Relaxed structures: Pt2Ga with Au on 8 of 16 Pt sites

The cell and atoms relaxed within their starting symmetry. The learned potential PET-MAD chose the sites of any additives.

The crystal (Au8Ga8Pt8), relaxed in r2SCAN:
{"group": "Pmc2_1", "cell": {"a": 3.721, "b": 5.873, "c": 18.033}, "sites": [["Au", "2a", 0, 0.0002, 0.8198], ["Au", "2a", 0, 0.1715, 0.6757], ["Au", "2a", 0, 0.38, 0.1351], ["Au", "2b", 0.5, 0.2802, 0.2442], ["Ga", "2a", 0, 0.427, 0.9917], ["Ga", "2b", 0.5, 0.0751, 0.1014], ["Ga", "2b", 0.5, 0.2184, 0.417], ["Ga", "2b", 0.5, 0.2979, 0.7767], ["Pt", "2a", 0, 0.0119, 0.5078], ["Pt", "2a", 0, 0.4661, 0.3561], ["Pt", "2b", 0.5, 0.2196, 0.9206], ["Pt", "2b", 0.5, 0.3457, 0.5538]]}
